Relaxed structures: P43212 SiO2(101) on Fd-3m Si(110)

1 cell of SiO2(101) on 4 of Si(110), with [010] along [1-10]; the film is strained by +2.2% and −4.9% in the plane and +0.4% along its normal. The learned potential PET-MAD placed the film on the substrate, for up to three pairs of terminations. DFT then relaxed up to 6 Å on each side of the interface, with the rest of the substrate held and the rest of the film rigid, and the same atoms of each slab alone.

The interface (8 H, 96 O and 144 Si atoms), relaxed in r2SCAN+rVV10:
248
Lattice="7.6806 0 0 0 10.862 0 0 0 60.48" pbc="T T F"
H 0.008 2.223 7.273
H 3.848 2.223 7.273
H 1.932 4.58 7.273
H 5.772 4.58 7.273
H 0.008 7.654 7.273
H 3.848 7.654 7.273
H 1.932 10.011 7.273
H 5.772 10.011 7.273
Si 1.927 0.02 8.488
Si 5.768 0.02 8.488
Si 0.008 1.355 8.489
Si 3.849 1.355 8.489
Si 1.927 5.451 8.488
Si 5.768 5.451 8.488
Si 0.008 6.786 8.489
Si 3.849 6.786 8.489
Si 0.006 2.723 10.389
Si 3.846 2.723 10.389
Si 1.927 4.077 10.387
Si 5.767 4.077 10.387
Si 0.006 8.154 10.389
Si 3.846 8.154 10.389
Si 1.927 9.508 10.387
Si 5.767 9.508 10.387
Si 1.922 0.004 12.303
Si 5.763 0.004 12.303
Si 0.004 1.359 12.301
Si 3.844 1.359 12.301
Si 1.922 5.435 12.303
Si 5.763 5.435 12.303
Si 0.004 6.79 12.301
Si 3.844 6.79 12.301
Si 0 2.716 14.216
Si 3.84 2.716 14.216
Si 1.92 4.073 14.216
Si 5.76 4.073 14.216
Si 0 8.146 14.216
Si 3.84 8.146 14.216
Si 1.92 9.504 14.216
Si 5.76 9.504 14.216
Si 1.92 0 16.136
Si 5.76 0 16.136
Si 0 1.358 16.136
Si 3.84 1.358 16.136
Si 1.92 5.431 16.136
Si 5.76 5.431 16.136
Si 0 6.789 16.136
Si 3.84 6.789 16.136
Si 0 2.716 18.056
Si 3.84 2.716 18.056
Si 1.92 4.073 18.056
Si 5.76 4.073 18.056
Si 0 8.146 18.056
Si 3.84 8.146 18.056
Si 1.92 9.504 18.056
Si 5.76 9.504 18.056
Si 1.92 0 19.976
Si 5.76 0 19.976
Si 0 1.358 19.976
Si 3.84 1.358 19.976
Si 1.92 5.431 19.976
Si 5.76 5.431 19.976
Si 0 6.789 19.976
Si 3.84 6.789 19.976
Si 0 2.716 21.897
Si 3.84 2.716 21.897
Si 1.92 4.073 21.897
Si 5.76 4.073 21.897
Si 0 8.146 21.897
Si 3.84 8.146 21.897
Si 1.92 9.504 21.897
Si 5.76 9.504 21.897
Si 1.92 0 23.817
Si 5.76 0 23.817
Si 0 1.358 23.817
Si 3.84 1.358 23.817
Si 1.92 5.431 23.817
Si 5.76 5.431 23.817
Si 0 6.789 23.817
Si 3.84 6.789 23.817
Si 3.835 2.698 25.715
Si 7.648 2.707 25.733
Si 1.924 4.031 25.671
Si 5.75 4.074 25.738
Si 1.93 9.491 25.736
Si 0.011 8.137 25.762
Si 3.874 8.141 25.787
Si 5.746 9.575 25.834
Si 1.793 0.076 27.623
Si 2.126 5.295 27.612
Si 0.173 6.698 27.628
Si 7.553 1.392 27.686
Si 5.889 5.366 27.698
Si 3.953 6.723 27.696
Si 5.583 0.088 27.85
Si 3.622 1.561 27.763
Si 1.583 9.125 29.038
Si 2.629 3.442 29.065
Si 0.351 2.841 29.479
Si 3.598 8.09 29.618
Si 5.7 9.295 29.593
Si 7.534 7.786 29.708
Si 6.452 4.58 29.841
Si 4.484 3.704 30.53
O 6.06 9.987 31.053
O 1.887 0.581 31.294
Si 0.747 1.77 31.457
Si 3 7.864 31.932
O 4.457 0.856 32.137
O 4.225 3.677 32.128
O 7.081 1.26 32.203
O 3.363 9.415 32.247
Si 5.922 0.146 32.274
Si 3.029 0.115 32.355
O 1.409 2.847 32.459
O 4.085 6.937 32.693
O 1.546 7.679 32.669
O 0.951 5.26 33.242
O 6.679 7.099 33.202
Si 0.547 6.782 33.577
Si 1.376 3.797 33.749
Si 4.385 3.8 33.735
O 6.131 10.263 33.701
O 2.476 0.432 33.823
Si 5.227 6.707 33.803
O 5.201 5.131 34.152
O 5.331 2.63 34.328
O 2.886 3.804 34.356
O 0.274 3.325 34.826
O 0.65 7.04 35.173
O 4.885 7.476 35.172
O 0.706 9.922 35.177
Si 6.85 10.438 35.152
Si 2.18 10.598 35.243
Si 6.593 2.632 35.359
O 3.276 9.48 35.619
O 6.908 1.095 35.652
O 2.273 0.973 36.249
Si 4.599 8.714 36.153
O 5.926 9.634 36.194
O 6.164 3.331 36.733
Si 0.67 6.604 36.727
O 2.068 5.831 36.927
O 7.064 5.726 37.122
O 2.704 3.379 37.28
Si 2.506 1.824 37.574
O 4.542 5.205 37.631
Si 6.044 4.62 37.675
O 0.68 7.891 37.672
O 4.381 8.244 37.67
Si 2.982 4.855 37.819
O 3.828 1.271 38.319
O 1.165 1.677 38.464
O 0.677 10.058 38.935
O 6.355 0.925 39.017
Si 0.979 8.499 39.12
O 6.427 4.193 39.18
Si 4.082 8.489 39.23
Si 0.241 0.683 39.329
Si 4.816 0.671 39.441
O 2.584 4.986 39.377
O 2.518 8.244 39.547
O 4.517 9.973 39.631
O 5.008 7.491 40.09
O 7.672 7.892 40.239
Si 6.824 4.319 40.738
O 0.543 0.935 40.887
O 4.51 1.283 40.885
O 0.704 3.974 40.929
Si 2.206 4.558 40.882
Si 6.346 7.346 40.984
O 6.536 5.791 41.285
O 3.231 3.458 41.435
O 5.917 3.332 41.626
Si 4.512 2.571 41.83
O 2.326 5.851 41.819
Si 0.67 0.45 42.407
O 6.164 8.039 42.413
O 2.068 10.539 42.608
O 7.064 10.434 42.802
O 2.704 8.087 42.961
Si 2.506 6.532 43.254
O 4.542 9.913 43.311
O 0.68 1.737 43.353
O 4.381 2.09 43.351
Si 6.044 9.328 43.356
Si 2.982 9.563 43.5
O 3.828 5.979 43.999
O 1.165 6.385 44.144
O 0.677 3.905 44.615
O 6.355 5.633 44.697
Si 0.979 2.345 44.8
Si 4.082 2.335 44.91
O 6.427 8.901 44.86
Si 0.241 5.391 45.009
Si 4.816 5.379 45.121
O 2.584 9.694 45.058
O 2.518 2.09 45.227
O 4.517 3.82 45.311
O 5.008 1.337 45.771
O 7.672 1.738 45.919
Si 6.824 9.027 46.419
O 0.543 5.643 46.568
O 4.51 5.991 46.566
O 0.704 8.682 46.61
Si 2.206 9.266 46.562
Si 6.346 1.192 46.664
O 6.536 10.499 46.965
O 3.231 8.166 47.116
O 5.917 8.04 47.306
Si 4.512 7.28 47.51
O 2.326 10.559 47.499
O 6.174 2.067 47.977
Si 0.653 5.398 48.172
O 2.636 2.143 48.438
O 2.069 4.7 48.567
O 7.124 4.46 48.742
Si 2.231 0.623 48.782
O 4.583 3.894 48.94
O 0.543 6.837 48.928
Si 6.07 3.256 49.038
O 4.357 6.96 49.086
Si 3.02 3.533 49.191
O 0.71 0.561 49.308
O 3.279 10.852 49.835
O 5.929 10.492 49.922
Si 0.77 7.536 50.379
Si 7.487 10.63 50.4
O 6.351 2.54 50.459
O 0.432 9.117 50.456
Si 3.896 7.306 50.6
Si 4.52 10.322 50.681
O 2.868 3.32 50.77
O 2.302 7.254 50.786
O 4.359 8.777 51.075
O 7.376 6.823 51.389
O 4.783 6.26 51.502
O 7.458 0.66 51.733
Si 6.27 5.73 51.673
Si 7.127 2.339 51.912
O 4.384 0.34 52.074
O 6.565 4.301 52.106
O 0.906 2.788 52.339
Si 2.266 3.667 52.293
Si 4.523 1.761 52.736
O 2.274 5.128 52.751
O 5.981 2.154 53.139
O 3.306 2.602 53.187

The strained slab of P43212 SiO2(101) alone (96 O and 48 Si atoms), relaxed in r2SCAN+rVV10:
144
Lattice="7.6806 0 0 0 10.862 0 0 0 35.84" pbc="T T F"
O 2.328 0.899 6.889
O 7.358 0.151 7.063
Si 0.851 1.103 7.383
O 4.817 0.221 7.575
O 6.077 8.655 7.708
O 2.641 9.318 7.812
Si 6.124 10.161 7.935
O 0.657 2.518 8.046
Si 3.485 0.885 8.083
O 3.818 2.487 8.319
Si 2.413 7.891 8.258
O 0.944 7.305 8.422
O 3.533 6.82 8.631
O 0.508 4.899 9.137
O 6.165 6.455 9.302
O 2.673 0.455 9.462
Si 0.745 3.362 9.457
Si 0.072 6.419 9.46
O 6.498 10.707 9.459
Si 4.63 6.285 9.71
Si 3.752 3.197 9.772
O 4.342 4.697 9.859
O 2.177 3.222 10.178
O 7.251 2.717 10.305
O 4.638 2.254 10.754
O 0.547 6.915 10.933
O 0.842 10.003 10.949
Si 2.333 10.653 10.917
Si 6.919 10.31 10.95
O 4.376 7.089 11.091
O 3.428 9.524 11.305
Si 6.139 2.231 11.357
O 6.057 9.076 11.563
O 6.554 0.755 11.864
Si 4.566 8.498 11.862
O 2.332 0.972 12.003
O 6.172 3.312 12.515
Si 0.678 6.585 12.508
O 2.076 5.812 12.709
O 7.072 5.707 12.904
O 2.711 3.36 13.062
Si 2.513 1.805 13.356
O 4.549 5.186 13.413
Si 6.051 4.601 13.457
O 0.688 7.872 13.454
O 4.389 8.225 13.452
Si 2.989 4.836 13.601
O 3.836 1.252 14.101
O 1.173 1.658 14.246
O 0.684 10.039 14.717
O 6.363 0.906 14.799
Si 0.987 8.48 14.902
O 6.434 4.174 14.962
Si 4.09 8.469 15.012
Si 0.248 0.664 15.111
Si 4.823 0.652 15.223
O 2.592 4.967 15.159
O 2.525 8.225 15.328
O 4.524 9.954 15.413
O 5.016 7.472 15.872
O 7.679 7.873 16.021
Si 6.831 4.3 16.52
O 0.55 0.916 16.669
O 4.518 1.264 16.667
O 0.712 3.955 16.711
Si 2.213 4.539 16.664
Si 6.354 7.327 16.766
O 6.543 5.772 17.067
O 3.238 3.439 17.217
O 5.924 3.313 17.408
Si 4.519 2.553 17.612
O 2.334 5.832 17.601
Si 0.678 0.431 18.189
O 6.172 8.02 18.195
O 2.076 10.52 18.39
O 7.072 10.415 18.584
O 2.711 8.068 18.743
Si 2.513 6.513 19.036
O 0.688 1.718 19.135
O 4.389 2.071 19.133
Si 6.051 9.309 19.137
O 4.549 9.894 19.093
Si 2.989 9.544 19.281
O 3.836 5.96 19.781
O 1.173 6.366 19.926
O 0.684 3.885 20.397
O 6.363 5.614 20.479
Si 0.987 2.326 20.582
O 6.434 8.882 20.642
Si 4.09 2.316 20.692
Si 0.248 5.372 20.791
O 2.592 9.675 20.84
Si 4.823 5.36 20.903
O 2.525 2.071 21.009
O 4.524 3.801 21.093
O 5.016 1.318 21.553
O 7.679 1.719 21.701
Si 6.831 9.008 22.201
O 0.55 5.624 22.35
O 4.518 5.972 22.348
Si 2.213 9.247 22.344
Si 6.354 1.173 22.446
O 0.712 8.663 22.392
O 6.543 10.48 22.747
O 3.238 8.147 22.898
O 5.924 8.021 23.088
Si 4.519 7.261 23.292
O 2.334 10.54 23.281
O 6.182 2.048 23.759
Si 0.661 5.379 23.954
O 2.644 2.124 24.22
O 2.076 4.681 24.349
O 7.132 4.441 24.524
Si 2.239 0.604 24.564
O 4.591 3.875 24.722
O 0.551 6.819 24.71
Si 6.078 3.237 24.819
O 4.365 6.941 24.868
Si 3.027 3.514 24.973
O 0.718 0.542 25.09
O 3.287 10.833 25.616
O 5.936 10.473 25.704
O 6.359 2.521 26.241
Si 0.778 7.517 26.161
O 0.439 9.098 26.238
Si 7.494 10.611 26.182
Si 3.903 7.287 26.382
Si 4.527 10.303 26.462
O 2.875 3.301 26.552
O 2.31 7.235 26.568
O 4.367 8.758 26.857
O 7.383 6.804 27.17
O 4.79 6.241 27.284
O 7.466 0.641 27.515
Si 6.278 5.711 27.455
Si 7.135 2.321 27.694
O 4.392 0.321 27.856
O 6.573 4.282 27.888
O 0.913 2.769 28.121
Si 2.274 3.648 28.075
Si 4.53 1.742 28.518
O 2.281 5.109 28.532
O 5.989 2.135 28.921
O 3.313 2.583 28.968
